Relaxed crystal structures

AgCuMgSiTe4 (I-4), relaxed in HSE06+D3:
{"group": "I-4", "cell": {"a": 6.151, "c": 11.852}, "sites": [["Ag", "2a", 0, 0, 0], ["Cu", "2b", 0, 0, 0.5], ["Mg", "2c", 0, 0.5, 0.25], ["Si", "2d", 0, 0.5, 0.75], ["Te", "8g", 0.2184, 0.2568, 0.6244]]}
